Relaxed structures from a DFT study of Mo(HBr)(NH2) adsorbed on Mo/N-terminated β-Mo2N(001)

They can include metastable forms and reference structures, such as a clean host or a free molecule. Learned potentials proposed many of the starting structures, and made any amorphous part.

A slab (BrH3Mo73N37), relaxed in rev-vdW-DF2 with the first 72 atoms held:
114
Lattice="12.0037 0 0 -3.0009 9.0027 0 0 0 27.5" pbc="T T F"
Mo 1.511 1.5 6
Mo 7.512 1.5 6
Mo -1.49 4.501 6
Mo 4.511 4.501 6
Mo 1.51 7.502 6
Mo 7.512 7.502 6
N 0.01 0 6.094
N 6.012 0 6.094
N 3.011 3.001 6.094
N 9.013 3.001 6.094
N 0.01 6.002 6.094
N 6.012 6.002 6.094
Mo 4.511 1.5 6.189
Mo 10.513 1.5 6.189
Mo 1.511 4.501 6.189
Mo 7.512 4.501 6.189
Mo -1.49 7.502 6.189
Mo 4.511 7.502 6.189
Mo 3.011 0 7.997
Mo 9.013 0 7.997
Mo 0.01 3.001 7.997
Mo 6.012 3.001 7.997
Mo 3.011 6.002 7.997
Mo 9.013 6.002 7.997
N 1.511 1.5 8.091
N 7.512 1.5 8.091
N -1.49 4.501 8.091
N 4.511 4.501 8.091
N 1.51 7.502 8.091
N 7.512 7.502 8.091
Mo 0.01 0 8.185
Mo 6.012 0 8.185
Mo 3.011 3.001 8.185
Mo 9.013 3.001 8.185
Mo 0.01 6.002 8.185
Mo 6.012 6.002 8.185
Mo 4.511 1.5 9.993
Mo 10.513 1.5 9.993
Mo 1.511 4.501 9.993
Mo 7.512 4.501 9.993
Mo -1.49 7.502 9.993
Mo 4.511 7.502 9.993
N 3.011 0 10.088
N 9.013 0 10.088
N 0.01 3.001 10.088
N 6.012 3.001 10.088
N 3.011 6.002 10.088
N 9.013 6.002 10.088
Mo 1.511 1.5 10.182
Mo 7.512 1.5 10.182
Mo -1.49 4.501 10.182
Mo 4.511 4.501 10.182
Mo 1.51 7.502 10.182
Mo 7.512 7.502 10.182
Mo 0.01 0 11.99
Mo 6.012 0 11.99
Mo 3.011 3.001 11.99
Mo 9.013 3.001 11.99
Mo 0.01 6.002 11.99
Mo 6.012 6.002 11.99
N 4.511 1.5 12.084
N 10.513 1.5 12.084
N 1.511 4.501 12.084
N 7.512 4.501 12.084
N -1.49 7.502 12.084
N 4.511 7.502 12.084
Mo 3.011 0 12.178
Mo 9.013 0 12.178
Mo 0.01 3.001 12.178
Mo 6.012 3.001 12.178
Mo 3.011 6.002 12.178
Mo 9.013 6.002 12.178
N 3.024 2.986 14.049
N -0.001 0.001 14.057
Mo 1.486 1.503 14.132
N 8.997 3.022 14.051
N 0.012 5.997 14.059
N 6.013 6.002 14.053
Mo 1.528 7.47 14.114
N 3.016 9 14.05
Mo 7.494 1.51 14.156
Mo 10.509 1.526 14.242
Mo -1.482 4.514 14.157
Mo 1.519 4.486 14.242
Mo 4.524 4.492 14.157
Mo 7.513 7.515 14.151
Mo 4.542 1.521 14.251
Mo 7.469 4.466 14.255
Mo -1.502 7.497 14.262
Mo 4.51 7.498 14.254
Mo 3.059 0.019 16.047
Mo 6.057 0.008 16.049
Mo 9.031 2.947 16.04
Mo 0.007 3.001 15.988
Mo 3.006 3.041 16.042
Mo 6.009 2.998 15.988
Mo 3.011 6.004 15.985
Mo 5.964 5.997 16.047
Mo 6.002 8.997 15.986
Mo -0.05 6.044 16.103
Mo 8.981 5.985 16.064
Mo -2.928 8.971 16.111
N 1.587 7.491 16.244
N 7.508 1.516 16.344
N 1.513 1.577 16.268
N 10.51 4.446 16.293
N 4.518 4.487 16.343
N 7.436 7.522 16.279
Mo -1.423 7.618 17.591
N 9.165 6.141 18.216
H 9.481 5.275 18.665
H 8.309 6.456 18.685
Br -0.422 8.628 19.768
H -1.019 8.081 21.037

A slab (BrH3Mo73N37), relaxed in rev-vdW-DF2 with the first 72 atoms held:
114
Lattice="12.0037 0 0 -3.0009 9.0027 0 0 0 27.5" pbc="T T F"
Mo 1.511 1.5 6
Mo 7.512 1.5 6
Mo -1.49 4.501 6
Mo 4.511 4.501 6
Mo 1.51 7.502 6
Mo 7.512 7.502 6
N 0.01 0 6.094
N 6.012 0 6.094
N 3.011 3.001 6.094
N 9.013 3.001 6.094
N 0.01 6.002 6.094
N 6.012 6.002 6.094
Mo 4.511 1.5 6.189
Mo 10.513 1.5 6.189
Mo 1.511 4.501 6.189
Mo 7.512 4.501 6.189
Mo -1.49 7.502 6.189
Mo 4.511 7.502 6.189
Mo 3.011 0 7.997
Mo 9.013 0 7.997
Mo 0.01 3.001 7.997
Mo 6.012 3.001 7.997
Mo 3.011 6.002 7.997
Mo 9.013 6.002 7.997
N 1.511 1.5 8.091
N 7.512 1.5 8.091
N -1.49 4.501 8.091
N 4.511 4.501 8.091
N 1.51 7.502 8.091
N 7.512 7.502 8.091
Mo 0.01 0 8.185
Mo 6.012 0 8.185
Mo 3.011 3.001 8.185
Mo 9.013 3.001 8.185
Mo 0.01 6.002 8.185
Mo 6.012 6.002 8.185
Mo 4.511 1.5 9.993
Mo 10.513 1.5 9.993
Mo 1.511 4.501 9.993
Mo 7.512 4.501 9.993
Mo -1.49 7.502 9.993
Mo 4.511 7.502 9.993
N 3.011 0 10.088
N 9.013 0 10.088
N 0.01 3.001 10.088
N 6.012 3.001 10.088
N 3.011 6.002 10.088
N 9.013 6.002 10.088
Mo 1.511 1.5 10.182
Mo 7.512 1.5 10.182
Mo -1.49 4.501 10.182
Mo 4.511 4.501 10.182
Mo 1.51 7.502 10.182
Mo 7.512 7.502 10.182
Mo 0.01 0 11.99
Mo 6.012 0 11.99
Mo 3.011 3.001 11.99
Mo 9.013 3.001 11.99
Mo 0.01 6.002 11.99
Mo 6.012 6.002 11.99
N 4.511 1.5 12.084
N 10.513 1.5 12.084
N 1.511 4.501 12.084
N 7.512 4.501 12.084
N -1.49 7.502 12.084
N 4.511 7.502 12.084
Mo 3.011 0 12.178
Mo 9.013 0 12.178
Mo 0.01 3.001 12.178
Mo 6.012 3.001 12.178
Mo 3.011 6.002 12.178
Mo 9.013 6.002 12.178
N 5.992 0.016 14.049
N 3.009 3.005 14.05
N 9.008 2.998 14.016
N 5.996 6.008 14.041
Mo 7.548 1.479 14.079
Mo 4.48 4.538 14.076
N 0.003 5.999 14.068
N -2.985 8.994 14.065
Mo 4.437 1.438 14.234
Mo 1.525 1.493 14.168
Mo 7.572 4.541 14.234
Mo 10.479 4.495 14.181
Mo 1.492 7.519 14.169
Mo 7.517 7.47 14.161
Mo 10.501 1.489 14.262
Mo 1.52 4.517 14.267
Mo -1.463 7.523 14.262
Mo 4.509 7.518 14.253
Mo 3.011 0.018 15.999
Mo 0.028 3.003 15.978
Mo 3.008 6.013 15.987
Mo 2.999 8.959 16.049
Mo 5.997 8.981 15.972
Mo -0.007 0.023 16.055
Mo 2.97 2.983 16.052
Mo 9.001 3.059 16.124
Mo 8.94 5.933 16.058
Mo 0.039 6.001 16.065
Mo 6.138 6.003 16.089
N 7.525 1.435 16.211
Mo 6.084 3.085 16.217
N 4.442 4.532 16.183
N -1.441 4.508 16.32
N 7.546 7.547 16.335
N 1.5 1.489 16.361
N 1.484 7.519 16.358
Mo 7.007 4.217 17.96
N 8.79 3.17 18.262
H 8.63 2.257 18.708
H 9.57 3.639 18.734
Br 5.143 5.513 19.234
H 4.706 4.672 20.43

A slab (BrH3Mo73N37), relaxed in rev-vdW-DF2 with the first 72 atoms held:
114
Lattice="12.0037 0 0 -3.0009 9.0027 0 0 0 27.5" pbc="T T F"
Mo 1.511 1.5 6
Mo 7.512 1.5 6
Mo -1.49 4.501 6
Mo 4.511 4.501 6
Mo 1.51 7.502 6
Mo 7.512 7.502 6
N 0.01 0 6.094
N 6.012 0 6.094
N 3.011 3.001 6.094
N 9.013 3.001 6.094
N 0.01 6.002 6.094
N 6.012 6.002 6.094
Mo 4.511 1.5 6.189
Mo 10.513 1.5 6.189
Mo 1.511 4.501 6.189
Mo 7.512 4.501 6.189
Mo -1.49 7.502 6.189
Mo 4.511 7.502 6.189
Mo 3.011 0 7.997
Mo 9.013 0 7.997
Mo 0.01 3.001 7.997
Mo 6.012 3.001 7.997
Mo 3.011 6.002 7.997
Mo 9.013 6.002 7.997
N 1.511 1.5 8.091
N 7.512 1.5 8.091
N -1.49 4.501 8.091
N 4.511 4.501 8.091
N 1.51 7.502 8.091
N 7.512 7.502 8.091
Mo 0.01 0 8.185
Mo 6.012 0 8.185
Mo 3.011 3.001 8.185
Mo 9.013 3.001 8.185
Mo 0.01 6.002 8.185
Mo 6.012 6.002 8.185
Mo 4.511 1.5 9.993
Mo 10.513 1.5 9.993
Mo 1.511 4.501 9.993
Mo 7.512 4.501 9.993
Mo -1.49 7.502 9.993
Mo 4.511 7.502 9.993
N 3.011 0 10.088
N 9.013 0 10.088
N 0.01 3.001 10.088
N 6.012 3.001 10.088
N 3.011 6.002 10.088
N 9.013 6.002 10.088
Mo 1.511 1.5 10.182
Mo 7.512 1.5 10.182
Mo -1.49 4.501 10.182
Mo 4.511 4.501 10.182
Mo 1.51 7.502 10.182
Mo 7.512 7.502 10.182
Mo 0.01 0 11.99
Mo 6.012 0 11.99
Mo 3.011 3.001 11.99
Mo 9.013 3.001 11.99
Mo 0.01 6.002 11.99
Mo 6.012 6.002 11.99
N 4.511 1.5 12.084
N 10.513 1.5 12.084
N 1.511 4.501 12.084
N 7.512 4.501 12.084
N -1.49 7.502 12.084
N 4.511 7.502 12.084
Mo 3.011 0 12.178
Mo 9.013 0 12.178
Mo 0.01 3.001 12.178
Mo 6.012 3.001 12.178
Mo 3.011 6.002 12.178
Mo 9.013 6.002 12.178
N 2.999 3.016 14.049
N 0.01 0 14.053
N 6.01 0.004 14.059
N 9.029 2.98 14.05
Mo 4.537 4.498 14.131
N 0.006 6.004 14.051
N 6.023 6.001 14.057
Mo 1.494 7.534 14.116
Mo 1.499 1.51 14.157
Mo 4.503 1.516 14.242
Mo 7.505 1.488 14.156
Mo -1.473 4.491 14.156
Mo 7.516 4.476 14.242
Mo 7.513 7.489 14.151
Mo 10.557 1.536 14.255
Mo 1.48 4.481 14.251
Mo -1.489 7.507 14.253
Mo 4.522 7.508 14.262
Mo 0.058 0.005 16.047
Mo 0.013 3.004 15.988
Mo 3.016 2.96 16.042
Mo 6.014 3.002 15.988
Mo 8.995 3.056 16.04
Mo -0.034 5.995 16.049
Mo 2.965 5.98 16.046
Mo 9.023 6.007 15.986
Mo 0.01 9.001 15.985
Mo 9.045 0.017 16.064
Mo 5.951 6.036 16.11
Mo 3.07 8.96 16.104
N 1.434 7.513 16.246
N 1.504 1.514 16.343
N 7.516 1.557 16.293
N 4.51 4.426 16.267
N -1.485 4.486 16.344
N 7.588 7.483 16.28
Mo 4.439 7.394 17.591
N 5.864 8.861 18.216
H 8.548 0.724 18.665
H 6.721 8.546 18.684
Br 3.434 6.388 19.769
H 4.026 6.941 21.037

A slab (BrH3Mo73N37), relaxed in rev-vdW-DF2 with the first 72 atoms held:
114
Lattice="12.0037 0 0 -3.0009 9.0027 0 0 0 27.5" pbc="T T F"
Mo 1.511 1.5 6
Mo 7.512 1.5 6
Mo -1.49 4.501 6
Mo 4.511 4.501 6
Mo 1.51 7.502 6
Mo 7.512 7.502 6
N 0.01 0 6.094
N 6.012 0 6.094
N 3.011 3.001 6.094
N 9.013 3.001 6.094
N 0.01 6.002 6.094
N 6.012 6.002 6.094
Mo 4.511 1.5 6.189
Mo 10.513 1.5 6.189
Mo 1.511 4.501 6.189
Mo 7.512 4.501 6.189
Mo -1.49 7.502 6.189
Mo 4.511 7.502 6.189
Mo 3.011 0 7.997
Mo 9.013 0 7.997
Mo 0.01 3.001 7.997
Mo 6.012 3.001 7.997
Mo 3.011 6.002 7.997
Mo 9.013 6.002 7.997
N 1.511 1.5 8.091
N 7.512 1.5 8.091
N -1.49 4.501 8.091
N 4.511 4.501 8.091
N 1.51 7.502 8.091
N 7.512 7.502 8.091
Mo 0.01 0 8.185
Mo 6.012 0 8.185
Mo 3.011 3.001 8.185
Mo 9.013 3.001 8.185
Mo 0.01 6.002 8.185
Mo 6.012 6.002 8.185
Mo 4.511 1.5 9.993
Mo 10.513 1.5 9.993
Mo 1.511 4.501 9.993
Mo 7.512 4.501 9.993
Mo -1.49 7.502 9.993
Mo 4.511 7.502 9.993
N 3.011 0 10.088
N 9.013 0 10.088
N 0.01 3.001 10.088
N 6.012 3.001 10.088
N 3.011 6.002 10.088
N 9.013 6.002 10.088
Mo 1.511 1.5 10.182
Mo 7.512 1.5 10.182
Mo -1.49 4.501 10.182
Mo 4.511 4.501 10.182
Mo 1.51 7.502 10.182
Mo 7.512 7.502 10.182
Mo 0.01 0 11.99
Mo 6.012 0 11.99
Mo 3.011 3.001 11.99
Mo 9.013 3.001 11.99
Mo 0.01 6.002 11.99
Mo 6.012 6.002 11.99
N 4.511 1.5 12.084
N 10.513 1.5 12.084
N 1.511 4.501 12.084
N 7.512 4.501 12.084
N -1.49 7.502 12.084
N 4.511 7.502 12.084
Mo 3.011 0 12.178
Mo 9.013 0 12.178
Mo 0.01 3.001 12.178
Mo 6.012 3.001 12.178
Mo 3.011 6.002 12.178
Mo 9.013 6.002 12.178
N 9.01 3 14.048
N 0.008 6.001 14.025
N 0.005 0.006 14.054
Mo 1.537 1.486 14.144
N 3.02 2.986 14.051
Mo 10.478 4.555 14.066
N 6.013 5.998 14.058
N 3.022 8.981 14.062
Mo 10.438 1.431 14.225
Mo 4.511 1.465 14.25
Mo 7.519 1.494 14.166
Mo 1.551 4.548 14.242
Mo 4.497 4.503 14.156
Mo 1.502 7.46 14.185
Mo 7.499 7.519 14.157
Mo 7.523 4.51 14.256
Mo -1.484 7.511 14.264
Mo 4.539 7.518 14.259
Mo 3.015 0.01 16.001
Mo 9.015 0.005 15.994
Mo 6.011 2.986 15.979
Mo 8.968 2.981 16.048
Mo 8.998 6.01 15.973
Mo 6.012 0.017 16.055
Mo -0.004 3.038 16.081
Mo 3.052 3.103 16.102
Mo 2.975 5.925 16.053
Mo 0.103 5.975 16.142
Mo 6.041 5.998 16.054
Mo -2.989 8.981 16.051
N 10.434 4.537 16.192
N 1.54 1.461 16.28
N 4.59 4.519 16.326
N 1.547 7.528 16.332
N 7.496 7.526 16.342
N 7.505 1.488 16.352
Mo 1.227 3.9 17.802
N 0.277 5.712 18.286
H 0.807 6.464 18.74
H -0.611 5.59 18.788
Br 0.321 2.161 19.596
H 1.032 2.308 20.89

A slab (BrH3Mo73N37), relaxed in rev-vdW-DF2 with the first 72 atoms held:
114
Lattice="12.0037 0 0 -3.0009 9.0027 0 0 0 27.5" pbc="T T F"
Mo 1.511 1.5 6
Mo 7.512 1.5 6
Mo -1.49 4.501 6
Mo 4.511 4.501 6
Mo 1.51 7.502 6
Mo 7.512 7.502 6
N 0.01 0 6.094
N 6.012 0 6.094
N 3.011 3.001 6.094
N 9.013 3.001 6.094
N 0.01 6.002 6.094
N 6.012 6.002 6.094
Mo 4.511 1.5 6.189
Mo 10.513 1.5 6.189
Mo 1.511 4.501 6.189
Mo 7.512 4.501 6.189
Mo -1.49 7.502 6.189
Mo 4.511 7.502 6.189
Mo 3.011 0 7.997
Mo 9.013 0 7.997
Mo 0.01 3.001 7.997
Mo 6.012 3.001 7.997
Mo 3.011 6.002 7.997
Mo 9.013 6.002 7.997
N 1.511 1.5 8.091
N 7.512 1.5 8.091
N -1.49 4.501 8.091
N 4.511 4.501 8.091
N 1.51 7.502 8.091
N 7.512 7.502 8.091
Mo 0.01 0 8.185
Mo 6.012 0 8.185
Mo 3.011 3.001 8.185
Mo 9.013 3.001 8.185
Mo 0.01 6.002 8.185
Mo 6.012 6.002 8.185
Mo 4.511 1.5 9.993
Mo 10.513 1.5 9.993
Mo 1.511 4.501 9.993
Mo 7.512 4.501 9.993
Mo -1.49 7.502 9.993
Mo 4.511 7.502 9.993
N 3.011 0 10.088
N 9.013 0 10.088
N 0.01 3.001 10.088
N 6.012 3.001 10.088
N 3.011 6.002 10.088
N 9.013 6.002 10.088
Mo 1.511 1.5 10.182
Mo 7.512 1.5 10.182
Mo -1.49 4.501 10.182
Mo 4.511 4.501 10.182
Mo 1.51 7.502 10.182
Mo 7.512 7.502 10.182
Mo 0.01 0 11.99
Mo 6.012 0 11.99
Mo 3.011 3.001 11.99
Mo 9.013 3.001 11.99
Mo 0.01 6.002 11.99
Mo 6.012 6.002 11.99
N 4.511 1.5 12.084
N 10.513 1.5 12.084
N 1.511 4.501 12.084
N 7.512 4.501 12.084
N -1.49 7.502 12.084
N 4.511 7.502 12.084
Mo 3.011 0 12.178
Mo 9.013 0 12.178
Mo 0.01 3.001 12.178
Mo 6.012 3.001 12.178
Mo 3.011 6.002 12.178
Mo 9.013 6.002 12.178
N 5.99 0.004 14.028
N 0.014 0 14.053
N 2.994 3.032 14.051
N 9.021 2.983 14.055
N 0.006 6.006 14.055
N 6.019 6 14.064
Mo 7.547 7.457 14.122
Mo 1.503 1.512 14.155
Mo 4.497 1.54 14.243
Mo 7.499 1.473 14.168
Mo 10.57 1.557 14.235
Mo -1.477 4.491 14.16
Mo 4.525 4.514 14.158
Mo 7.524 4.492 14.249
Mo 1.513 7.515 14.152
Mo 4.492 7.515 14.249
Mo 1.47 4.479 14.259
Mo -1.497 7.501 14.258
Mo 2.987 0.002 15.988
Mo 0.011 3.001 15.992
Mo 3.018 2.975 16.041
Mo 6.022 3.001 15.998
Mo 9 3.023 16.048
Mo 9.012 5.99 15.998
Mo 0.025 0.011 16.051
Mo -0.038 5.993 16.051
Mo 3.038 6.016 16.079
Mo 5.97 6.077 16.072
Mo 2.999 8.98 16.129
Mo 6.05 8.954 16.055
N 1.505 1.518 16.339
N 7.523 1.548 16.316
N -1.491 4.478 16.346
N 4.533 4.469 16.295
N 1.415 7.505 16.286
N 7.584 7.486 16.287
Mo 4.412 7.914 17.706
N 3.358 6.162 18.216
H 3.795 5.307 18.575
H 2.515 6.358 18.771
Br 6.752 0.505 19.716
H 7.643 0.271 20.877
